Crystal record: Ir2CrGaO8 (Immm)

Ir2CrGaO8 was derived from IrAlO4 (Cmmm; itself a constructed crystal) by replacing Al by Ga, then replacing 50% of the Ga by Cr in an ordered pattern.

Our DFT code relaxed the cell in r2SCAN, with our DFT code's soft PAW datasets, plane waves to 500 eV, Gaussian smearing of 0.1 eV. A copy was also relaxed with PBEsol (our DFT code).

Computing times, on virtual CPUs of a shared AMD EPYC server
Method | k-points | One run
r2SCAN (our DFT code) | 8×8×8 | 2.7 min on 1 CPU
PBEsol (our DFT code) | 8×8×8 | 80 s on 1 CPU
rMS-RPBEl (VASP) | 8×8×8 | not given
r2SCAN+rVV10 (VASP) | 8×8×8 | not given
HSE06 (VASP) | 4×4×4 | not given
One run is the wall time to compute the 12-atom cell from scratch, at fixed geometry with those k-points, plus any analysis of its bands, orbitals and charges, which differs between methods.

r2SCAN tends to overstate a metal's moments. r2SCAN often misses the gap of magnetic compounds like this one. Bulk Ir2CrGaO8 was computed with parallel spins. At its relaxed geometry under PBEsol, the lower of two antiparallel starts ends within 15 meV per magnetic atom, so the true order is left open. That test may not hold for r2SCAN, which finds much larger moments.

data_Ir2CrGaO8
_symmetry_space_group_name_H-M 'Immm'
_symmetry_Int_Tables_number 71
_cell_length_a 6.147
_cell_length_b 6.29
_cell_length_c 6.357
_cell_angle_alpha 90
_cell_angle_beta 90
_cell_angle_gamma 90
loop_
_atom_site_label
_atom_site_fract_x
_atom_site_fract_y
_atom_site_fract_z
O1 0.2462 0.1939 0
O2 0 0.5 0.1928
O3 0 0 0.3055
Cr1 0 0 0
Ga1 0.5 0 0
Ir1 0.2493 0.5 0

Property | Method and value
Formation energy (eV/atom) | r2SCAN gives −1.448, PBEsol gives −1.336
Spin moment per atom (μB) | r2SCAN gives 0.06, PBEsol gives 0.10
Volume per atom (Å³) | r2SCAN gives 10.24, PBEsol gives 10.12
Bulk modulus (GPa) | PBEsol gives 250

It has no band gap in r2SCAN, and the states at the Fermi level are mainly O p and Ir d. The machine-learned potential SevenNet-0 disagrees on the bulk modulus, giving 183 GPa. The hybrid HSE06 in our DFT code has no result, as its electronic state failed the program's own checks.

At 0 K, r2SCAN finds no imaginary vibration at the zone centre. Its r2SCAN energy of mixing from IrGaO4 and IrCrO4 in the Cmmm structure is −6 meV/atom.